Relaxed structures: P63/mmc Tl(10-10) on P63/mmc Co(0001)

3 cells of Tl(10-10) on 11 of Co(0001), with [1-21-3] along [5-4-10]; the film is strained by +2.6% and −2.7% in the plane and +0.0% along its normal. The learned potential PET-MAD placed the film on the substrate, for up to three pairs of terminations. DFT then relaxed up to 6 Å on each side of the interface, with the rest of the substrate held and the rest of the film rigid, and the same atoms of each slab alone.

The interface (Co66Tl24), relaxed in r2SCAN+rVV10:
90
Lattice="-1.2331 6.4075 0 -8.6319 -2.1358 0 0 0 35.84" pbc="T T F"
Co -8.632 -0.712 6.995
Co -6.166 -0.712 6.995
Co -3.699 -0.712 6.995
Co -7.399 1.424 6.995
Co -4.933 1.424 6.995
Co -2.466 1.424 6.995
Co -8.632 3.56 6.995
Co -6.166 3.56 6.995
Co -3.699 3.56 6.995
Co -1.233 3.56 6.995
Co -2.466 5.696 6.995
Co -7.399 -1.424 8.996
Co -8.632 0.712 8.996
Co -6.166 0.712 8.996
Co -3.699 0.712 8.996
Co -1.233 0.712 8.996
Co -7.399 2.848 8.996
Co -4.933 2.848 8.996
Co -2.466 2.848 8.996
Co -6.166 4.984 8.996
Co -3.699 4.984 8.996
Co -1.233 4.984 8.996
Co -8.632 -0.712 10.998
Co -6.166 -0.712 10.998
Co -3.699 -0.712 10.998
Co -7.399 1.424 10.998
Co -4.933 1.424 10.998
Co -2.466 1.424 10.998
Co -8.632 3.56 10.998
Co -6.166 3.56 10.998
Co -3.699 3.56 10.998
Co -1.233 3.56 10.998
Co -2.466 5.696 10.998
Co -7.399 -1.429 12.958
Co -8.632 0.709 12.961
Co -6.169 0.708 12.958
Co -3.698 0.707 12.962
Co -1.235 0.706 12.959
Co -7.399 2.841 12.96
Co -4.933 2.843 12.961
Co -2.467 2.843 12.957
Co -6.166 4.978 12.96
Co -3.702 4.979 12.958
Co -1.234 4.981 12.961
Co -8.634 -0.712 15.009
Co -6.164 -0.707 15.018
Co -3.702 -0.709 15.027
Co -7.398 1.425 15.032
Co -4.929 1.422 15.014
Co -2.462 1.432 15.025
Co -8.623 3.563 15.022
Co -6.171 3.56 15.019
Co -3.697 3.565 15.018
Co -1.236 3.561 15.015
Co -2.468 5.694 15.02
Co -7.404 -1.407 16.936
Co -8.66 0.692 16.938
Co -1.225 0.697 16.946
Co -4.932 2.847 16.919
Co -1.21 4.994 16.941
Co -6.145 0.712 16.963
Co -3.685 0.737 16.953
Co -7.389 2.84 16.983
Co -2.475 2.864 16.974
Co -6.18 4.961 16.959
Co -3.721 4.981 16.964
Tl -4.358 -0.279 19.365
Tl -7.562 1.04 19.361
Tl -2.335 4.797 19.369
Tl -1.699 1.611 19.537
Tl -8.185 4.22 19.554
Tl -4.94 2.939 19.657
Tl -9.262 1.881 21.992
Tl -3.928 5.513 22.047
Tl -5.967 0.469 22.055
Tl -8.634 -1.317 22.716
Tl -3.3 2.295 22.751
Tl -6.599 3.676 22.752
Tl -4.339 -0.229 24.86
Tl -7.627 1.195 24.86
Tl -2.283 4.754 24.86
Tl -1.671 1.545 25.766
Tl -4.959 2.969 25.766
Tl -8.247 4.393 25.766
Tl -5.989 0.48 27.88
Tl -9.277 1.904 27.88
Tl -3.934 5.464 27.88
Tl -8.657 -1.301 28.79
Tl -3.314 2.259 28.79
Tl -6.602 3.683 28.79

The strained slab of P63/mmc Tl(10-10) alone (Tl24), relaxed in r2SCAN+rVV10:
24
Lattice="-1.2331 6.4075 0 -8.6319 -2.1358 0 0 0 23.04" pbc="T T F"
Tl -4.792 -0.079 6.806
Tl -8.08 1.333 6.812
Tl -2.737 4.907 6.81
Tl -7.52 -1.832 7.521
Tl -2.187 1.74 7.521
Tl -5.474 3.162 7.521
Tl -6.228 0.585 9.684
Tl -0.886 4.147 9.685
Tl -4.175 5.57 9.684
Tl -0.306 0.961 10.535
Tl -3.594 2.384 10.539
Tl -6.881 3.807 10.54
Tl -4.331 -0.228 12.559
Tl -7.62 1.196 12.559
Tl -2.276 4.756 12.559
Tl -1.663 1.546 13.465
Tl -4.951 2.97 13.465
Tl -8.24 4.394 13.465
Tl -5.981 0.481 15.579
Tl -9.27 1.905 15.579
Tl -3.926 5.465 15.579
Tl -8.65 -1.299 16.489
Tl -3.306 2.26 16.489
Tl -6.595 3.684 16.489
